Relaxed structures from a DFT study of SH adsorbed on α-cristobalite SiO2(101) with 4.9 single silanols per nm²

They can include metastable forms and reference structures, such as a clean host or a free molecule. Learned potentials proposed many of the starting structures, and made any amorphous part.

A slab (H17O64SSi32, net moment 1 μB), relaxed in r2SCAN+rVV10 with the first 40 atoms held:
114
Lattice="12.8567 0 0 -2.0524 12.6918 0 0 0 25" pbc="T T F"
H 7.08 2.814 5
H 3.353 5.987 5
H -0.375 9.16 5
H 8.755 12.333 5
H 1.73 0.184 5.474
H 10.859 3.357 5.474
H 7.132 6.53 5.474
H 3.405 9.703 5.474
O 5.86 1.102 6.332
O 2.133 4.275 6.332
O 11.262 7.448 6.332
O 7.535 10.621 6.332
Si 6.589 2.542 6.355
Si 2.862 5.715 6.355
Si -0.866 8.888 6.355
Si 8.264 12.061 6.355
Si 2.254 0.294 6.843
O 9.267 0.518 6.773
Si 11.383 3.467 6.843
O 5.539 3.691 6.773
Si 7.656 6.64 6.843
O 1.812 6.864 6.773
Si 3.929 9.813 6.843
O 10.941 10.037 6.773
O 0 2.816 6.898
O 9.129 5.989 6.898
O 5.402 9.162 6.898
O 1.675 12.335 6.898
Si 5.232 0.017 7.345
O 2.383 1.84 7.29
Si 1.505 3.19 7.345
O 11.512 5.013 7.29
Si 10.634 6.363 7.345
O 7.785 8.186 7.29
Si 6.907 9.536 7.345
O 4.058 11.358 7.29
O 7.806 2.577 7.414
O 4.078 5.75 7.414
O 0.351 8.923 7.414
O 9.48 12.096 7.414
Si 9.107 1.719 7.851
O 10.407 2.677 7.863
Si 5.378 4.891 7.852
O 6.679 5.849 7.863
Si 1.65 8.064 7.852
O 2.952 9.02 7.864
Si 10.781 11.239 7.851
O -0.775 12.196 7.863
O 5.25 0.665 8.82
O 1.523 3.837 8.822
O 10.647 7.009 8.824
O 6.897 10.178 8.826
O 8.936 1.132 9.347
O 5.197 4.298 9.344
O 1.454 7.485 9.347
O 10.604 10.662 9.35
O 0.042 2.21 10.249
O 1.736 11.713 10.249
Si 4.572 0.439 10.261
Si 0.845 3.617 10.263
O 9.164 5.391 10.261
Si 9.973 6.792 10.269
O 5.454 8.562 10.309
Si 6.236 9.978 10.283
O 3.555 1.653 10.58
O -0.161 4.837 10.588
O 8.979 8.021 10.602
O 5.244 11.204 10.624
Si 9.404 1.381 10.877
Si 5.665 4.532 10.878
Si 1.937 7.706 10.879
Si 11.086 10.9 10.879
O 7.133 3.919 11.148
O 3.399 7.077 11.119
O 10.865 0.759 11.171
O 9.532 2.955 11.201
O 5.786 6.105 11.21
O 2.066 9.275 11.23
O -0.309 10.283 11.151
O -1.653 12.472 11.223
O 5.727 0.473 11.39
Si 12.416 1.149 11.38
O 2.002 3.63 11.394
Si 8.677 4.314 11.379
O 11.134 6.809 11.397
Si 4.939 7.467 11.397
O 7.428 10.014 11.381
Si 1.244 10.654 11.381
Si 3.33 2.769 11.736
Si -0.395 5.951 11.743
Si 8.747 9.153 11.733
O 8.343 0.632 11.84
O 4.601 3.763 11.827
O 0.873 6.947 11.836
O 10.019 10.146 11.837
Si 5.009 12.334 11.77
O 1.486 11.311 12.85
O -0.199 1.797 12.855
O 8.915 4.942 12.859
O 5.108 8.053 12.897
H 0.714 1.767 13.176
O 2.976 2.043 13.151
H 9.828 4.927 13.177
O -0.751 5.227 13.159
H 6.007 8.155 13.232
O 8.381 8.483 13.174
H 2.381 11.23 13.208
O 4.671 11.681 13.212
H 3.421 1.214 13.355
H -0.309 4.398 13.367
H 8.914 7.752 13.5
H 5.407 11.296 13.72
H 8.06 11.627 13.652
S 7.523 11.005 14.72

A slab (H17O64SSi32, net moment 1 μB), relaxed in r2SCAN+rVV10 with the first 40 atoms held:
114
Lattice="12.8567 0 0 -2.0524 12.6918 0 0 0 25" pbc="T T F"
H 7.08 2.814 5
H 3.353 5.987 5
H -0.375 9.16 5
H 8.755 12.333 5
H 1.73 0.184 5.474
H 10.859 3.357 5.474
H 7.132 6.53 5.474
H 3.405 9.703 5.474
O 5.86 1.102 6.332
O 2.133 4.275 6.332
O 11.262 7.448 6.332
O 7.535 10.621 6.332
Si 6.589 2.542 6.355
Si 2.862 5.715 6.355
Si -0.866 8.888 6.355
Si 8.264 12.061 6.355
Si 2.254 0.294 6.843
O 9.267 0.518 6.773
Si 11.383 3.467 6.843
O 5.539 3.691 6.773
Si 7.656 6.64 6.843
O 1.812 6.864 6.773
Si 3.929 9.813 6.843
O 10.941 10.037 6.773
O 0 2.816 6.898
O 9.129 5.989 6.898
O 5.402 9.162 6.898
O 1.675 12.335 6.898
Si 5.232 0.017 7.345
O 2.383 1.84 7.29
Si 1.505 3.19 7.345
O 11.512 5.013 7.29
Si 10.634 6.363 7.345
O 7.785 8.186 7.29
Si 6.907 9.536 7.345
O 4.058 11.358 7.29
O 7.806 2.577 7.414
O 4.078 5.75 7.414
O 0.351 8.923 7.414
O 9.48 12.096 7.414
Si 1.648 8.064 7.847
Si 9.108 1.72 7.852
O 10.408 2.677 7.862
Si 5.378 4.892 7.852
O 6.679 5.849 7.863
O 2.951 9.019 7.866
Si 10.778 11.237 7.852
O -0.774 12.191 7.864
O 5.249 0.64 8.832
O 1.535 3.839 8.821
O 10.667 7.017 8.817
O 6.902 10.172 8.829
O 1.439 7.468 9.335
O 10.572 10.663 9.347
O 8.937 1.153 9.354
O 5.198 4.314 9.351
O 0.124 2.157 10.244
O 9.198 5.365 10.218
Si 4.606 0.435 10.293
Si 0.878 3.589 10.267
Si 9.99 6.776 10.255
O 5.454 8.566 10.316
Si 6.26 9.973 10.295
O 1.739 11.728 10.326
O 3.603 1.662 10.607
O -0.155 4.785 10.604
O 8.979 7.985 10.59
O 5.269 11.2 10.637
Si 9.434 1.387 10.88
Si 5.685 4.545 10.88
Si 1.929 7.674 10.861
Si 11.074 10.854 10.875
O 10.902 0.768 11.125
O 7.155 3.932 11.129
O 3.396 7.047 11.089
O -0.315 10.214 11.069
O 9.554 2.958 11.235
O 5.802 6.117 11.227
O 2.059 9.24 11.232
O -1.642 12.418 11.258
O 5.773 0.466 11.408
Si 12.453 1.115 11.377
O 2.038 3.634 11.395
Si 8.7 4.321 11.36
O 11.151 6.78 11.384
Si 4.927 7.464 11.381
O 7.446 9.976 11.392
Si 1.219 10.614 11.377
Si -0.392 5.911 11.745
O 8.384 0.635 11.846
Si 3.366 2.783 11.753
O 4.634 3.78 11.845
O 0.883 6.908 11.836
Si 8.752 9.096 11.752
O 10.033 10.082 11.842
Si 5.065 12.331 11.79
O -0.174 1.792 12.841
O 8.922 5.014 12.82
O 5.016 8.055 12.895
O 1.473 11.234 12.863
H 0.731 1.748 13.182
O 3.01 2.074 13.176
H 9.821 4.963 13.173
O -0.745 5.204 13.168
H 5.886 8.305 13.23
O 8.416 8.362 13.162
H 8.703 7.449 13.271
O 4.904 11.678 13.262
H 3.521 1.3 13.434
H -0.342 4.35 13.358
H 4.044 11.29 13.449
H 1.5 10.562 13.57
H 3.194 8.357 14.02
S 2.003 8.509 14.646

A slab (H17O64SSi32, net moment 1 μB), relaxed in r2SCAN+rVV10 with the first 40 atoms held:
114
Lattice="12.8567 0 0 -2.0524 12.6918 0 0 0 25" pbc="T T F"
H 7.08 2.814 5
H 3.353 5.987 5
H -0.375 9.16 5
H 8.755 12.333 5
H 1.73 0.184 5.474
H 10.859 3.357 5.474
H 7.132 6.53 5.474
H 3.405 9.703 5.474
O 5.86 1.102 6.332
O 2.133 4.275 6.332
O 11.262 7.448 6.332
O 7.535 10.621 6.332
Si 6.589 2.542 6.355
Si 2.862 5.715 6.355
Si -0.866 8.888 6.355
Si 8.264 12.061 6.355
Si 2.254 0.294 6.843
O 9.267 0.518 6.773
Si 11.383 3.467 6.843
O 5.539 3.691 6.773
Si 7.656 6.64 6.843
O 1.812 6.864 6.773
Si 3.929 9.813 6.843
O 10.941 10.037 6.773
O 0 2.816 6.898
O 9.129 5.989 6.898
O 5.402 9.162 6.898
O 1.675 12.335 6.898
Si 5.232 0.017 7.345
O 2.383 1.84 7.29
Si 1.505 3.19 7.345
O 11.512 5.013 7.29
Si 10.634 6.363 7.345
O 7.785 8.186 7.29
Si 6.907 9.536 7.345
O 4.058 11.358 7.29
O 7.806 2.577 7.414
O 4.078 5.75 7.414
O 0.351 8.923 7.414
O 9.48 12.096 7.414
Si 9.107 1.719 7.853
O 10.407 2.675 7.864
Si 5.379 4.894 7.851
O 6.68 5.849 7.863
Si 1.651 8.064 7.852
O 2.952 9.021 7.863
Si 10.778 11.237 7.852
O -0.775 12.192 7.864
O 5.225 0.646 8.835
O 1.521 3.831 8.823
O 10.655 7.008 8.822
O 6.936 10.186 8.819
O 1.466 7.472 9.343
O 10.574 10.657 9.346
O 8.92 1.15 9.355
O 5.202 4.326 9.353
O 0.061 2.175 10.248
O 9.198 5.351 10.241
O 5.445 8.542 10.216
Si 4.567 0.445 10.295
Si 0.844 3.594 10.262
Si 9.981 6.769 10.262
Si 6.25 9.945 10.251
O 1.718 11.729 10.316
O 3.586 1.678 10.64
O -0.174 4.806 10.586
O 8.96 7.977 10.59
O 5.238 11.162 10.575
Si 9.397 1.365 10.889
Si 5.676 4.566 10.883
Si 1.934 7.701 10.878
Si 11.052 10.864 10.88
O 10.864 0.753 11.144
O 3.407 7.097 11.142
O -0.341 10.234 11.111
O 7.137 3.942 11.156
O 5.805 6.136 11.236
O 2.051 9.272 11.219
O -1.674 12.431 11.246
O 9.509 2.931 11.265
O 5.755 0.456 11.402
Si 12.415 1.121 11.38
O 1.997 3.624 11.393
Si 8.687 4.314 11.386
O 11.139 6.794 11.392
Si 4.95 7.499 11.362
O 7.399 9.955 11.389
Si 1.195 10.632 11.398
Si -0.395 5.927 11.738
Si 8.724 9.094 11.741
Si 5.022 12.274 11.729
O 8.341 0.581 11.834
Si 3.342 2.814 11.778
O 4.611 3.818 11.841
O 0.88 6.92 11.826
O 9.991 10.094 11.832
O -0.206 1.787 12.848
O 8.923 5.001 12.844
O 5.186 8.193 12.82
O 1.347 11.213 12.902
H 0.678 1.687 13.224
O 3.026 2.17 13.229
H 9.827 4.949 13.186
O -0.745 5.206 13.156
H 6.092 8.145 13.156
O 8.367 8.367 13.154
H 2.241 11.343 13.235
O 4.706 11.543 13.155
H -0.32 4.363 13.347
H 8.755 7.501 13.322
H 5.015 10.636 13.27
H 3.792 1.924 13.773
S 6.083 2.032 14.434
H 6.399 0.721 14.463

A slab (H17O64SSi32, net moment 1 μB), relaxed in r2SCAN+rVV10 with the first 40 atoms held:
114
Lattice="12.8567 0 0 -2.0524 12.6918 0 0 0 25" pbc="T T F"
H 7.08 2.814 5
H 3.353 5.987 5
H -0.375 9.16 5
H 8.755 12.333 5
H 1.73 0.184 5.474
H 10.859 3.357 5.474
H 7.132 6.53 5.474
H 3.405 9.703 5.474
O 5.86 1.102 6.332
O 2.133 4.275 6.332
O 11.262 7.448 6.332
O 7.535 10.621 6.332
Si 6.589 2.542 6.355
Si 2.862 5.715 6.355
Si -0.866 8.888 6.355
Si 8.264 12.061 6.355
Si 2.254 0.294 6.843
O 9.267 0.518 6.773
Si 11.383 3.467 6.843
O 5.539 3.691 6.773
Si 7.656 6.64 6.843
O 1.812 6.864 6.773
Si 3.929 9.813 6.843
O 10.941 10.037 6.773
O 0 2.816 6.898
O 9.129 5.989 6.898
O 5.402 9.162 6.898
O 1.675 12.335 6.898
Si 5.232 0.017 7.345
O 2.383 1.84 7.29
Si 1.505 3.19 7.345
O 11.512 5.013 7.29
Si 10.634 6.363 7.345
O 7.785 8.186 7.29
Si 6.907 9.536 7.345
O 4.058 11.358 7.29
O 7.806 2.577 7.414
O 4.078 5.75 7.414
O 0.351 8.923 7.414
O 9.48 12.096 7.414
Si 9.109 1.721 7.846
Si 10.776 11.237 7.85
O 10.408 2.679 7.863
Si 5.377 4.89 7.853
O 6.678 5.848 7.864
Si 1.65 8.066 7.856
O 2.955 9.018 7.864
O -0.775 12.188 7.865
O 5.27 0.632 8.836
O 1.535 3.835 8.822
O 10.664 7.014 8.819
O 6.904 10.165 8.834
O 8.942 1.145 9.344
O 5.192 4.294 9.343
O 10.533 10.665 9.339
O 1.455 7.513 9.363
O 0.116 2.145 10.236
O 9.176 5.365 10.21
O 1.742 11.668 10.247
Si 4.596 0.381 10.278
Si 0.879 3.574 10.268
Si 9.983 6.767 10.254
O 5.468 8.537 10.312
Si 6.26 9.95 10.295
O 3.586 1.602 10.594
O -0.153 4.768 10.609
O 8.974 7.979 10.593
O 5.267 11.173 10.649
Si 9.437 1.392 10.865
Si 5.67 4.505 10.878
Si 1.921 7.7 10.905
Si 11.058 10.846 10.859
O -0.333 10.197 11.001
O 10.895 0.762 11.135
O 7.148 3.907 11.125
O 3.393 7.082 11.135
O 9.559 2.962 11.217
O 5.776 6.077 11.226
O 2.032 9.255 11.334
O -1.651 12.406 11.253
O 5.74 0.393 11.426
Si 12.451 1.107 11.373
O 2.043 3.597 11.391
Si 8.69 4.315 11.351
O 11.139 6.758 11.385
Si 4.939 7.446 11.393
O 7.441 9.972 11.401
Si 1.18 10.631 11.366
Si 3.357 2.719 11.746
Si -0.397 5.897 11.746
O 8.368 0.65 11.82
O 4.629 3.716 11.834
O 0.871 6.895 11.839
Si 8.749 9.09 11.751
O 10.029 10.074 11.843
Si 5.064 12.32 11.778
O -0.171 1.783 12.838
O 8.916 4.997 12.815
O 1.287 11.381 12.799
O 5.124 8.032 12.9
H 0.737 1.747 13.17
O 3.009 1.979 13.154
H 9.821 4.954 13.154
O -0.758 5.181 13.165
H 6.031 8.135 13.216
O 8.394 8.361 13.163
H 3.349 1.083 13.271
H -0.367 4.319 13.341
H 8.749 7.478 13.313
O 4.892 11.683 13.266
H 1.771 10.92 13.517
H 5.686 11.596 13.798
H 3.79 9.228 14.064
S 3.219 10.06 14.963
